Relaxed structures: GaGeTe on BiOBr

In the stack, the two sheets are strained by up to about 3% to share a cell.

The stack (Bi22Br22Ga24Ge24O22Te24), relaxed in r2SCAN+rVV10:
138
Lattice="12.238 0 0 -3.8724 13.7972 0 0 0 31.561" pbc="T T F"
Br 4.274 0.625 7.012
Br 0.586 1.88 7.012
Br 9.133 3.134 7.012
Br 5.443 4.388 7.011
Br 1.754 5.641 7.013
Br -1.935 6.897 7.013
Br 6.611 8.151 7.011
Br 2.921 9.405 7.011
Br -0.766 10.659 7.012
Br 7.782 11.913 7.012
Br 4.09 13.167 7.011
Bi 10.393 0.625 8.601
Bi 6.704 1.88 8.601
Bi 3.015 3.135 8.6
Bi -0.676 4.389 8.602
Bi 7.872 5.642 8.601
Bi 4.185 6.897 8.601
Bi 0.494 8.151 8.602
Bi 9.04 9.403 8.602
Bi 5.353 10.659 8.601
Bi 1.663 11.913 8.601
Bi -2.029 13.166 8.6
O 2.43 1.253 9.842
O 10.98 2.506 9.841
O 7.288 3.764 9.839
O 3.597 5.017 9.844
O -0.091 6.27 9.844
O 8.458 7.525 9.843
O 4.765 8.777 9.843
O 1.076 10.031 9.843
O -2.61 11.285 9.844
O 5.937 12.538 9.84
O 2.246 13.795 9.842
O 8.549 1.253 9.85
O 4.857 2.508 9.855
O 1.17 3.761 9.858
O 9.717 5.016 9.854
O 6.027 6.271 9.854
O 2.337 7.522 9.858
O -1.352 8.779 9.858
O 7.197 10.031 9.855
O 3.507 11.285 9.855
O -0.184 12.541 9.857
O -3.87 13.794 9.855
Bi 4.272 0.625 11.094
Bi 0.586 1.879 11.094
Bi 9.133 3.135 11.093
Bi 5.443 4.39 11.097
Bi 1.756 5.643 11.097
Bi -1.936 6.898 11.097
Bi 6.613 8.151 11.102
Bi 2.924 9.403 11.097
Bi -0.769 10.658 11.097
Bi 7.782 11.912 11.098
Bi 4.091 13.165 11.093
Br 10.392 0.609 12.663
Br 6.711 1.895 12.661
Br 3.013 3.137 12.696
Br -0.694 4.381 12.679
Br 7.863 5.656 12.675
Br 4.183 6.898 12.698
Br 0.49 8.15 12.695
Br 9.039 9.406 12.698
Br 5.36 10.648 12.68
Br 1.68 11.918 12.681
Br -2.025 13.165 12.697
Te 2.357 1.31 16.371
Te 6.431 1.298 16.402
Te 10.519 1.316 16.398
Te 8.535 4.746 16.387
Te 0.382 4.761 16.385
Te 4.456 4.757 16.364
Te -1.619 8.2 16.371
Te 2.465 8.211 16.368
Te 6.542 8.207 16.355
Te 0.461 11.651 16.384
Te 4.547 11.665 16.379
Te 8.627 11.659 16.362
Ga 0.319 0.177 17.647
Ga 2.413 3.628 17.647
Ga 0.418 7.081 17.645
Ga 4.5 7.079 17.639
Ga 8.569 7.077 17.643
Ga -1.584 10.523 17.645
Ga 2.505 10.525 17.646
Ga 6.589 10.527 17.64
Ga 4.379 0.174 17.654
Ga 8.472 0.176 17.656
Ga 6.477 3.628 17.651
Ga 10.568 3.631 17.655
Ge 0.304 0.163 20.074
Ge 4.384 0.165 20.077
Ge 8.467 0.168 20.076
Ge 2.396 3.613 20.073
Ge 6.477 3.615 20.076
Ge 10.56 3.619 20.076
Ge 0.411 7.068 20.071
Ge 4.486 7.063 20.07
Ge 8.568 7.064 20.072
Ge -1.58 10.513 20.074
Ge 2.501 10.516 20.072
Ge 6.577 10.511 20.071
Ge 0.347 2.478 20.879
Ge 4.427 2.479 20.878
Ge 8.511 2.481 20.878
Ge -1.636 5.931 20.877
Ge 2.437 5.927 20.878
Ge 6.518 5.929 20.877
Ge 0.455 9.38 20.877
Ge 4.528 9.376 20.878
Ge 8.609 9.378 20.877
Ge -1.537 12.826 20.878
Ge 2.547 12.829 20.878
Ge 6.62 12.825 20.879
Ga 0.348 2.467 23.304
Ga 4.422 2.468 23.303
Ga 8.497 2.463 23.303
Ga -1.65 5.913 23.303
Ga 2.439 5.916 23.304
Ga 6.513 5.918 23.302
Ga 0.441 9.362 23.303
Ga 4.53 9.366 23.304
Ga 8.604 9.367 23.303
Ga -1.543 12.815 23.303
Ga 2.532 12.811 23.303
Ga 6.622 12.814 23.305
Te 2.378 1.333 24.574
Te 6.453 1.331 24.572
Te 10.535 1.335 24.571
Te 0.388 4.784 24.571
Te 4.469 4.783 24.574
Te 8.544 4.781 24.572
Te -1.603 8.23 24.573
Te 2.48 8.234 24.571
Te 6.56 8.232 24.575
Te 0.489 11.679 24.573
Te 4.571 11.683 24.571
Te 8.652 11.681 24.575
